Relaxed structures from a DFT study of these cases:
- an O vacancy near the interface of amorphous Al2O3 on amorphous InGaZnO4
- an O vacancy with added F near the interface of amorphous Al2O3 on amorphous InGaZnO4

They can include metastable forms and reference structures, such as a clean host or a free molecule. Learned potentials proposed many of the starting structures, and made any amorphous part.

A periodic cell (Al52FGa20In20O157Zn20, net moment 1 μB), relaxed in r2SCAN:
270
Lattice="11 0 0 0 11 0 0 0 25.6374" pbc="T T T"
O 7.614 9.493 0.207
O 0.223 9.853 0.176
Ga 8.344 3.789 0.287
In 2.589 3.938 0.492
O 5.744 7.192 0.638
Zn 6.937 0.262 0.697
Zn 3.55 0.533 0.693
O 1.358 7.717 0.99
Ga 5.694 5.294 1.074
O 9.039 5.367 1.066
In 3.624 7.538 1.069
O 5.791 3.225 1.163
In 9.388 9.174 1.159
O 3.835 5.417 1.262
In 0.045 6.089 1.312
O 3.043 2.183 1.639
O 9.098 2.697 1.586
Zn 0.007 2.837 1.617
O 3.311 9.78 1.575
O 0.366 0.891 1.696
Zn 1.434 9.668 1.838
O 0.995 4.375 2.194
O 5.779 0.288 2.327
O 9.653 7.564 2.493
O 8.757 10.678 2.485
Ga 5.799 2.12 2.573
O 6.395 5.542 2.845
Zn 8.429 5.809 2.932
Ga 10.361 0.314 3.126
O 4.3 7.694 3.078
Ga 2.844 2.021 3.45
Zn 8.858 2.888 3.503
O 0.373 9.712 3.478
In 4.257 9.873 3.484
O 1.025 6.681 3.557
O 7.172 2.082 3.798
O 4.59 2.679 3.889
Zn 4.995 4.698 3.991
Ga 1.352 4.841 3.988
Ga 10.724 7.956 3.972
O 2.862 0.33 4.104
O 9.361 4.575 4.224
Zn 2.854 7.109 4.245
In 7.357 10.933 4.168
In 6.034 7.324 4.313
O 1.657 2.991 4.417
O 10.121 1.503 4.487
O 6.012 9.391 4.456
O 3.201 5.199 4.553
O 7.945 6.903 4.982
Zn 1.583 10.176 5.049
O 2.928 8.808 5.111
Ga 5.682 2.433 5.526
O 6.173 4.227 5.521
O 8.789 10.071 5.466
Zn 0.119 2.973 5.695
O 10.669 8.105 5.758
O 6.553 0.899 5.941
O 0.849 4.943 5.88
In 8.293 4.989 5.958
O 5.046 6.827 6.129
In 2.781 4.071 6.409
In 9.766 0.566 6.498
O 4.108 2.338 6.596
In 8.668 8.248 6.598
O 0.829 10.762 6.739
Zn 0.283 6.542 6.786
In 3.856 8.296 6.939
O 9.686 2.659 7.014
Zn 2.691 0.949 7.131
O 1.466 2.563 7.21
O 4.106 10.405 7.313
Zn 5.65 5.411 7.384
O 9.399 6.309 7.396
O 1.731 7.697 7.628
In 6.323 10.828 7.678
O 7.41 4.45 7.786
O 7.022 8.821 7.793
Ga 0.807 9.314 7.922
O 3.999 4.525 8.045
O 8.408 0.425 8.133
In 8.058 2.564 8.501
O 6.05 1.883 8.64
Ga 4.389 2.725 8.565
O 10.1 9.049 8.622
In 0.225 3.07 8.84
Zn 8.507 5.529 9.028
O 3.297 1.188 9.136
O 4.178 8.333 9.054
Ga 3.848 10.231 9.226
O 5.933 6.121 9.28
O 1.934 9.781 9.376
O 10.915 1.129 9.562
O 9.398 3.813 9.645
Zn 2.257 7.615 9.593
In 6.298 8.161 9.661
O 5.663 10.404 9.825
O 1.717 3.903 10.007
In 9.324 10.911 9.977
Zn 1.612 0.533 10.147
Ga 9.986 7.9 10.141
O 8.317 7.072 10.239
Ga 4.7 5.287 10.343
O 4.553 3.418 10.391
O 0.497 6.933 10.388
Zn 6.083 1.281 10.557
O 8.036 1.493 10.588
O 3.208 6.412 10.773
Ga 2.893 2.998 11.192
O 9.776 9.371 11.309
In 1.255 5.348 11.591
O 2.176 1.406 11.729
In 9.165 2.839 11.696
O 3.385 9.363 11.838
O 5.444 5.928 12.024
Zn 7.529 6.268 11.964
Ga 4.231 7.513 11.983
O 5.898 8.489 11.969
O 10.94 3.709 12.164
O 5.217 1.227 12.254
O 8.127 4.526 12.41
Zn 5.016 10.329 12.376
O 2.854 4.23 12.532
O 10.132 1.123 12.8
Ga 0.956 1.292 13.086
Ga 9.804 8.915 13.099
O 8.309 7.729 13.221
Ga 2.289 9.124 13.327
Zn 4.361 4.895 13.432
O 0.56 8.26 13.424
O 3.263 7.35 13.515
Ga 5.933 2.038 13.701
O 0.642 5.576 13.678
O 7.789 2.19 13.808
Ga 6.7 8.432 13.765
Al 0.003 3.983 13.91
O 1.519 10.758 13.929
O 5.875 3.842 14.031
Al 7.759 4.059 14.069
O 6.267 10.189 14.065
O 1.001 2.606 14.351
O 9.491 9.917 14.588
Al 0.674 6.968 14.658
In 9.309 1.046 14.794
O 9.479 3.864 14.845
O 7.471 5.572 15.05
O 3.115 9.236 15.111
O 5.745 7.606 15.224
Al 3.661 7.51 15.325
O 5.324 1.443 15.389
O 4.137 5.696 15.351
O 10.224 7.223 15.607
Al 1.946 10.438 15.663
Al 6.197 10.924 15.667
Al 5.834 5.678 15.834
O 1.991 6.773 15.771
O 3.074 3.4 15.856
Al 8.666 6.471 16.043
Al 1.397 2.53 16.111
Al 2.491 5.055 16.119
Al 9.834 8.961 16.053
O 7.839 0.282 16.232
O 2.239 1.003 16.316
O 10.533 1.872 16.436
Al 4.598 2.749 16.425
O 0.705 4.264 16.385
O 8.199 8.222 16.365
O 0.465 9.661 16.383
Al 9.844 3.574 16.677
O 5.746 4.089 16.789
O 5.543 9.751 16.796
Al 6.519 8.208 16.928
O 8.077 2.794 17.216
O 8.927 5.136 17.207
O 3.978 7.675 17.293
O 6.64 6.383 17.378
Al 7.288 4.303 17.623
O 2.724 10.163 17.704
Al 7.909 1.145 17.772
Al 4.195 9.322 17.838
O 4.289 1.918 17.939
O 2.603 5.22 17.889
O 1.534 2.536 18.117
Al 0.979 9.573 18.094
Al 2.63 1.043 18.159
Al 2.755 6.89 18.336
O 10.284 3.48 18.531
Al 1.129 4.32 18.493
O 6.489 0.534 18.647
O 1.382 7.942 18.577
O 10.185 9.075 18.571
Al 10.891 1.788 18.71
O 6.759 8.498 18.711
O 9.328 0.808 18.764
O 0.857 0.182 18.866
O 0.101 5.745 18.854
Al 7.209 6.781 19.14
Al 9.459 5.028 19.222
O 7.47 4.716 19.337
Al 10.692 7.422 19.275
O 8.939 6.818 19.368
Al 5.112 1.499 19.475
O 4.564 9.347 19.622
Al 9.488 10.293 19.656
Al 6.392 9.971 19.768
O 3.337 0.865 19.907
O 3.469 6.762 19.954
O 1.84 4.268 20.309
O 5.957 6.38 20.344
O 5.986 2.791 20.448
O 0.436 1.889 20.506
O 7.995 10.187 20.505
Al 0.979 0.176 20.741
Al 4.861 7.763 20.718
Al 6.157 4.614 20.769
O 5.577 0.34 20.887
O 2.066 9.732 20.861
O 9.788 4.686 20.955
Al 2.954 5.459 21.018
O 0.119 7.447 21.005
Al 3.762 10.441 20.96
O 10.444 10.348 21.096
Al 1.314 3.022 21.451
O 6.215 8.768 21.454
O 4.376 4.552 21.609
Al 6.596 1.659 21.801
Al 0.098 5.746 21.808
Al 1.684 8.138 21.752
O 3.649 8.275 21.992
Al 7.578 9.638 22.122
O 8.263 2.332 22.232
O 1.869 6.28 22.153
O 7.194 4.841 22.293
Al 8.864 4.152 22.37
O 2.69 2.433 22.488
O 1.012 0.403 22.567
O 0.492 3.995 22.649
O 3.878 10.925 22.773
Al 4.14 3.356 22.897
Al 10.604 10.225 22.874
O 7.018 0.128 23.012
O 9.049 9.083 22.969
O 5.611 2.387 23.121
O 9.833 5.939 23.093
Al 2.476 0.842 23.319
O 0.742 8.79 23.291
O 5.032 6.421 23.584
Al 9.23 7.452 23.625
Al 4.237 7.933 23.592
Al 6.58 5.735 23.701
Al 5.371 10.85 23.739
Al 8.668 1.692 23.857
O 9.978 0.516 24.172
O 9.318 3.531 24.176
O 7.583 7.151 24.153
O 5.452 9.134 24.21
Al 0.103 3.938 24.333
O 4.056 3.471 24.665
O 2.961 8.149 24.751
O 2.131 0.46 24.974
Al 5.71 2.64 25.024
Al 1.243 8.518 24.978
O 6.719 4.607 25.103
O 5.187 0.809 25.228
O 7.496 1.953 25.182
F 10.081 7.654 25.164
Al 6.609 8.224 25.195
O 0.59 2.551 25.312
O 0.969 5.146 25.255
Al 0.414 0.725 25.466

A periodic cell (Al52FGa20In20O157Zn20, charge +1), relaxed in r2SCAN:
270
Lattice="11 0 0 0 11 0 0 0 25.6374" pbc="T T T"
Ga 8.281 3.79 0.262
O 7.531 9.506 0.297
O 10.958 10.164 0.433
In 2.578 3.866 0.481
Zn 6.825 0.278 0.64
O 5.75 7.125 0.572
Zn 3.598 0.513 0.723
O 1.375 7.742 0.882
O 9.107 5.345 1.032
O 5.86 3.248 1.139
Ga 5.669 5.262 1.063
In 3.672 7.538 1.084
O 3.807 5.386 1.264
In 9.307 9.276 1.268
In 0.015 6.239 1.405
Zn 1.407 9.601 1.548
O 3.313 9.726 1.533
O 3.19 2.205 1.646
O 8.975 2.722 1.598
Zn 10.837 3.106 1.635
O 0.425 1.262 1.782
O 1.032 4.519 2.123
O 5.563 0.351 2.156
Ga 5.719 2.128 2.551
O 9.642 7.601 2.553
O 8.813 10.722 2.692
O 6.407 5.582 2.834
Zn 8.415 5.763 2.876
Ga 10.482 0.422 3.111
O 4.394 7.733 3.083
Ga 2.86 2.038 3.425
O 0.46 9.773 3.409
In 4.339 9.927 3.421
Zn 8.781 2.825 3.542
O 1.075 6.76 3.539
O 7.074 2.012 3.819
O 4.589 2.75 3.901
Ga 1.394 4.893 3.949
Zn 5.031 4.75 4.015
Ga 10.786 8.053 3.971
O 2.959 0.369 4.126
O 9.28 4.558 4.19
Zn 2.923 7.16 4.248
O 1.661 3.029 4.339
In 6.121 7.418 4.324
O 6.143 9.499 4.369
In 7.587 10.988 4.434
O 10.074 1.537 4.508
O 3.218 5.246 4.548
Zn 1.65 10.181 4.964
O 7.988 6.981 5.061
O 3.029 8.844 5.119
Ga 5.74 2.424 5.497
O 6.208 4.236 5.526
Zn 0.092 2.874 5.622
O 0.823 4.901 5.809
O 10.761 8.118 5.757
O 8.92 10.156 5.809
In 8.289 5.039 5.944
O 6.707 0.998 6.112
O 5.115 6.83 6.101
In 2.773 4.018 6.326
O 4.135 2.307 6.543
Zn 0.339 6.505 6.727
In 8.773 8.253 6.719
O 0.991 10.711 6.726
In 3.953 8.293 6.943
In 9.943 0.488 7.015
Zn 2.762 0.892 7.056
O 1.472 2.525 7.136
O 9.72 2.606 7.106
O 4.228 10.382 7.338
Zn 5.65 5.385 7.375
O 9.469 6.264 7.376
O 1.847 7.592 7.581
O 7.444 4.47 7.785
O 7.029 8.808 7.826
Ga 0.91 9.195 7.82
In 6.402 10.844 7.802
O 3.971 4.505 7.973
O 10.191 8.919 8.45
O 8.399 0.405 8.481
In 8.034 2.59 8.537
Ga 4.355 2.718 8.508
O 6.024 1.918 8.663
In 0.237 3.088 8.762
Zn 8.552 5.55 9.014
O 3.286 1.172 9.063
O 4.216 8.306 9.069
Ga 3.87 10.203 9.234
O 10.89 1.031 9.267
O 5.918 6.083 9.281
O 1.966 9.724 9.32
O 9.454 3.864 9.645
Zn 2.269 7.567 9.578
In 6.31 8.128 9.666
O 5.632 10.436 9.932
Zn 1.591 0.522 9.968
O 1.658 3.911 10.005
Ga 10.002 7.956 10.057
O 8.329 7.101 10.203
O 4.495 3.401 10.363
Ga 4.688 5.266 10.353
O 0.484 6.946 10.379
In 9.345 0.238 10.461
Zn 5.974 1.436 10.584
O 7.913 1.777 10.685
O 3.187 6.373 10.778
Ga 2.836 2.994 11.173
O 9.764 9.377 11.264
O 2.096 1.375 11.589
In 1.209 5.348 11.612
In 9.159 3.079 11.693
O 3.401 9.328 11.807
O 5.416 5.902 12.027
Zn 7.497 6.364 11.96
Ga 4.22 7.488 11.979
O 5.917 8.439 11.965
O 5.151 1.232 12.284
O 10.979 3.674 12.284
Zn 5.056 10.316 12.258
O 10.081 1.025 12.447
O 8.105 4.655 12.463
O 2.812 4.183 12.551
Ga 0.883 1.233 12.939
Ga 9.809 8.915 13.059
O 8.305 7.772 13.226
Ga 2.293 9.112 13.291
Zn 4.343 4.851 13.426
O 0.546 8.263 13.406
O 3.244 7.345 13.507
Ga 5.933 2.011 13.709
O 0.602 5.598 13.659
O 7.799 2.187 13.766
Ga 6.687 8.449 13.785
O 1.488 10.741 13.852
O 5.872 3.819 14.03
Al 0.059 3.984 14.085
Al 7.731 4.076 14.083
O 6.266 10.204 14.055
O 0.829 2.387 14.333
O 9.511 9.987 14.52
Al 0.651 6.982 14.649
In 9.302 1.097 14.78
O 9.421 3.804 14.852
O 7.45 5.581 15.064
O 3.063 9.228 15.102
O 5.721 7.605 15.222
O 4.113 5.679 15.335
Al 3.629 7.503 15.318
O 5.337 1.444 15.405
O 10.194 7.253 15.589
Al 1.884 10.438 15.601
Al 6.197 10.919 15.672
O 3.047 3.36 15.807
Al 5.809 5.689 15.834
O 1.967 6.76 15.758
O 0.665 4.228 16.047
Al 9.801 9.003 15.988
Al 1.371 2.477 16.073
Al 2.45 5.023 16.065
Al 8.64 6.493 16.052
O 7.848 0.283 16.232
O 2.213 0.965 16.317
O 8.175 8.264 16.326
Al 4.579 2.744 16.422
O 0.418 9.688 16.38
O 10.502 1.856 16.489
Al 9.796 3.553 16.678
O 5.72 4.099 16.795
O 5.52 9.746 16.791
Al 6.505 8.219 16.925
O 8.063 2.793 17.232
O 8.931 5.138 17.197
O 3.959 7.657 17.279
O 6.659 6.39 17.366
Al 7.274 4.31 17.615
O 2.705 10.151 17.741
Al 7.905 1.135 17.787
O 2.515 5.186 17.843
Al 4.172 9.308 17.836
O 4.263 1.912 17.937
O 1.517 2.56 18.082
Al 0.96 9.582 18.094
Al 2.611 1.024 18.163
Al 2.718 6.864 18.299
O 10.305 3.498 18.524
O 1.353 7.926 18.52
O 6.478 0.518 18.646
Al 1.151 4.294 18.638
O 10.196 9.099 18.635
Al 10.879 1.784 18.701
O 6.767 8.498 18.703
O 9.313 0.825 18.808
O 0.846 0.201 18.879
O 0.11 5.729 18.894
Al 7.213 6.787 19.132
Al 9.45 5.037 19.218
O 7.485 4.707 19.328
O 8.944 6.82 19.346
Al 10.696 7.43 19.263
Al 5.094 1.478 19.469
O 4.568 9.326 19.616
Al 9.503 10.314 19.714
Al 6.392 9.959 19.774
O 3.322 0.85 19.914
O 3.442 6.75 19.926
O 1.86 4.259 20.348
O 5.941 6.357 20.296
O 5.997 2.761 20.426
O 0.45 1.899 20.538
O 7.992 10.191 20.521
Al 6.144 4.593 20.741
Al 4.871 7.75 20.691
Al 0.981 0.17 20.771
O 2.046 9.705 20.834
O 5.55 0.312 20.886
O 9.767 4.713 20.981
Al 2.974 5.47 21.03
O 0.139 7.434 20.988
Al 3.745 10.411 20.968
O 10.446 10.355 21.17
O 6.241 8.736 21.448
Al 1.325 3.02 21.506
O 4.372 4.514 21.558
Al 1.692 8.139 21.736
Al 6.575 1.609 21.79
Al 0.102 5.764 21.793
O 3.668 8.299 21.964
Al 7.599 9.621 22.134
O 8.271 2.241 22.187
O 7.228 4.798 22.233
O 1.9 6.3 22.18
Al 8.81 3.988 22.265
O 2.692 2.424 22.516
O 1.081 0.305 22.604
O 0.531 4.068 22.644
O 3.852 10.908 22.794
Al 4.148 3.36 22.881
O 6.983 0.09 23.003
O 9.078 9.129 23.034
Al 10.673 10.192 22.973
O 5.631 2.419 23.089
O 10.018 6.019 23.223
O 5.155 6.378 23.338
Al 2.483 0.854 23.387
O 0.76 8.589 23.377
Al 4.335 7.849 23.513
Al 6.675 5.726 23.642
Al 9.303 7.512 23.71
Al 5.354 10.8 23.718
Al 8.712 1.73 23.854
O 9.286 3.588 24.096
O 7.628 7.162 24.136
O 10.068 0.658 24.182
O 5.441 9.093 24.221
Al 10.991 4.354 24.27
O 4.075 3.513 24.647
Al 1.37 7.457 24.698
O 3.091 7.706 24.686
Al 5.716 2.653 24.976
O 2.079 0.7 25.066
O 5.16 0.83 25.148
O 7.495 1.958 25.136
O 6.731 4.617 25.059
O 0.904 5.697 25.052
Al 6.631 8.207 25.198
F 9.957 7.757 25.318
O 0.627 3.022 25.366
Al 0.374 0.889 25.592

A periodic cell (Al52FGa20In20O157Zn20, charge +1), relaxed in r2SCAN:
270
Lattice="11 0 0 0 11 0 0 0 25.6374" pbc="T T T"
O 7.614 9.496 0.246
O 0.206 9.848 0.209
Ga 8.335 3.773 0.277
In 2.598 3.932 0.502
Zn 6.847 0.247 0.615
O 5.751 7.189 0.64
Zn 3.593 0.507 0.695
O 9.059 5.354 1.036
O 1.365 7.708 0.98
Ga 5.7 5.293 1.084
In 3.636 7.538 1.073
O 5.828 3.231 1.173
In 9.382 9.175 1.21
O 3.84 5.417 1.292
In 0.06 6.08 1.282
O 3.05 2.172 1.62
O 9.067 2.685 1.589
Zn 10.979 2.821 1.622
O 3.318 9.738 1.57
O 0.373 0.883 1.712
Zn 1.451 9.655 1.837
O 5.607 0.312 2.151
O 0.969 4.359 2.201
O 9.7 7.531 2.501
Ga 5.812 2.081 2.558
O 8.83 10.572 2.668
O 6.419 5.562 2.86
Zn 8.449 5.761 2.88
O 4.38 7.713 3.088
Ga 10.437 0.306 3.185
Ga 2.896 1.992 3.428
In 4.376 9.894 3.429
Zn 8.836 2.835 3.511
O 0.442 9.686 3.505
O 1.106 6.662 3.561
O 7.156 1.961 3.817
O 4.629 2.669 3.884
Zn 5.031 4.693 4.009
Ga 1.372 4.808 3.98
Ga 10.795 7.916 3.966
O 2.945 0.301 4.091
O 9.29 4.552 4.205
Zn 2.934 7.095 4.255
In 6.117 7.369 4.307
O 1.712 2.946 4.408
O 6.164 9.454 4.386
In 7.604 10.941 4.439
O 10.098 1.53 4.466
O 3.222 5.174 4.555
O 7.995 6.956 5.042
Zn 1.684 10.125 5.02
O 3.043 8.783 5.143
Ga 5.734 2.376 5.516
O 6.206 4.181 5.521
Zn 0.111 2.781 5.661
O 0.814 4.826 5.843
O 10.751 8.037 5.75
O 8.959 10.145 5.815
In 8.28 5.014 5.941
O 6.688 0.938 6.103
O 5.131 6.783 6.102
In 2.773 3.958 6.333
O 4.133 2.254 6.553
Zn 0.33 6.443 6.742
In 8.774 8.221 6.699
O 1.004 10.66 6.759
In 3.975 8.244 6.955
In 9.958 0.404 7.125
Zn 2.767 0.844 7.097
O 9.726 2.525 7.128
O 1.481 2.467 7.181
Zn 5.65 5.341 7.376
O 9.452 6.236 7.385
O 4.22 10.336 7.365
O 1.85 7.535 7.59
O 7.444 4.431 7.779
O 7.028 8.773 7.808
Ga 0.927 9.137 7.841
In 6.386 10.807 7.809
O 3.974 4.463 7.975
O 10.193 8.906 8.445
O 8.371 0.359 8.524
In 8.032 2.557 8.542
Ga 4.351 2.683 8.521
O 6.021 1.888 8.661
In 0.232 3.054 8.783
Zn 8.536 5.526 9.018
O 3.298 1.131 9.091
O 4.227 8.258 9.082
O 10.878 0.984 9.285
O 5.932 6.046 9.281
O 1.968 9.679 9.34
Ga 3.872 10.15 9.271
O 9.448 3.841 9.648
Zn 2.269 7.514 9.576
In 6.327 8.097 9.66
O 5.644 10.398 9.938
Zn 1.591 0.483 9.975
O 1.653 3.899 10.008
Ga 9.997 7.946 10.062
O 8.326 7.088 10.204
O 4.493 3.38 10.372
Ga 4.697 5.243 10.36
O 0.473 6.926 10.371
In 9.322 0.226 10.501
Zn 5.968 1.409 10.581
O 7.9 1.776 10.695
O 3.188 6.343 10.785
Ga 2.832 2.985 11.178
O 9.755 9.36 11.275
O 2.08 1.371 11.581
In 1.197 5.333 11.611
In 9.142 3.079 11.706
O 3.418 9.326 11.783
O 5.413 5.887 12.031
Zn 7.495 6.375 11.972
Ga 4.227 7.475 11.972
O 5.929 8.416 11.975
O 5.149 1.218 12.281
O 10.971 3.658 12.289
Zn 5.073 10.3 12.268
O 10.068 1.011 12.451
O 8.103 4.667 12.468
O 2.797 4.167 12.564
Ga 0.871 1.235 12.931
Ga 9.812 8.922 13.08
O 8.312 7.772 13.244
Ga 2.302 9.118 13.27
Zn 4.331 4.842 13.431
O 0.553 8.276 13.393
O 3.24 7.354 13.494
O 0.566 5.614 13.636
Ga 5.941 2.01 13.694
O 7.807 2.197 13.754
Ga 6.693 8.449 13.797
O 1.504 10.748 13.828
O 5.868 3.815 14.024
O 6.273 10.207 14.05
Al 0.048 3.995 14.09
Al 7.72 4.088 14.087
O 0.773 2.367 14.339
O 9.515 9.995 14.542
Al 0.646 6.995 14.633
In 9.313 1.109 14.779
O 9.405 3.821 14.857
O 7.438 5.599 15.062
O 3.088 9.247 15.077
O 5.716 7.618 15.227
O 4.109 5.696 15.323
Al 3.626 7.519 15.307
O 5.333 1.453 15.389
O 10.198 7.271 15.586
Al 1.907 10.454 15.576
O 1.963 6.779 15.739
Al 6.194 10.931 15.664
O 3.046 3.381 15.773
Al 5.799 5.717 15.839
O 0.666 4.25 15.995
Al 8.644 6.512 16.032
Al 9.812 9.014 16.023
Al 1.372 2.501 16.06
Al 2.443 5.042 16.05
O 7.84 0.317 16.216
O 2.219 0.988 16.285
O 8.171 8.272 16.324
O 0.45 9.693 16.347
Al 4.581 2.77 16.393
O 10.495 1.882 16.511
Al 9.778 3.583 16.676
O 5.714 4.123 16.783
O 5.525 9.759 16.786
Al 6.505 8.231 16.93
O 8.049 2.837 17.235
O 8.925 5.175 17.195
O 3.945 7.673 17.271
O 6.637 6.405 17.379
Al 7.258 4.359 17.62
O 2.718 10.179 17.712
Al 7.887 1.174 17.766
O 2.5 5.204 17.826
Al 4.172 9.321 17.824
O 4.265 1.95 17.912
O 1.523 2.59 18.038
Al 2.616 1.056 18.127
Al 0.975 9.6 18.059
Al 2.711 6.877 18.3
O 10.313 3.536 18.494
O 1.361 7.961 18.542
O 6.464 0.555 18.624
Al 10.868 1.803 18.628
O 10.18 9.111 18.551
Al 1.153 4.307 18.651
O 6.747 8.518 18.707
O 0.847 0.218 18.823
O 9.3 0.843 18.765
O 0.125 5.76 18.907
Al 7.208 6.808 19.148
Al 9.456 5.065 19.216
O 7.471 4.761 19.333
O 8.944 6.852 19.343
Al 10.694 7.458 19.272
Al 5.096 1.535 19.45
O 4.547 9.362 19.611
Al 9.474 10.322 19.641
Al 6.372 9.997 19.759
O 3.316 0.906 19.883
O 3.451 6.747 19.913
O 1.888 4.242 20.344
O 5.948 6.407 20.344
O 0.446 1.93 20.448
O 5.983 2.823 20.423
O 7.98 10.198 20.486
Al 0.97 0.211 20.707
Al 4.838 7.782 20.699
Al 6.154 4.641 20.774
O 2.057 9.76 20.848
O 5.558 0.374 20.866
O 9.778 4.713 20.948
Al 3.745 10.484 20.924
Al 2.961 5.485 21.038
O 0.105 7.49 21.007
O 10.436 10.384 21.077
O 6.187 8.799 21.447
Al 1.31 3 21.481
O 4.38 4.581 21.622
Al 1.674 8.165 21.75
Al 6.593 1.689 21.78
Al 0.075 5.778 21.806
O 3.623 8.241 21.983
O 1.839 6.289 22.142
Al 7.573 9.647 22.104
O 8.267 2.343 22.219
O 7.2 4.86 22.29
Al 8.869 4.159 22.368
O 1.002 0.457 22.538
O 2.694 2.445 22.518
O 0.462 3.989 22.644
O 3.86 10.918 22.739
Al 4.141 3.381 22.906
Al 10.6 10.253 22.856
O 7.012 0.141 22.985
O 9.045 9.098 22.953
O 5.621 2.429 23.1
O 9.828 5.961 23.098
Al 2.471 0.837 23.323
O 0.746 8.83 23.295
O 5.035 6.428 23.598
Al 9.226 7.475 23.632
Al 4.235 7.937 23.586
Al 6.584 5.747 23.704
Al 5.36 10.848 23.685
Al 8.666 1.69 23.843
O 9.979 0.515 24.168
O 9.316 3.529 24.178
O 7.58 7.167 24.156
O 5.454 9.145 24.207
Al 0.104 3.918 24.335
O 4.07 3.499 24.674
O 2.965 8.155 24.75
O 2.128 0.423 24.975
Al 5.716 2.66 25.007
Al 1.252 8.544 24.98
O 5.162 0.832 25.148
O 6.722 4.612 25.102
O 7.487 1.946 25.164
O 0.988 5.123 25.249
F 10.06 7.674 25.179
Al 6.608 8.233 25.199
O 0.585 2.534 25.322
Al 0.416 0.713 25.48
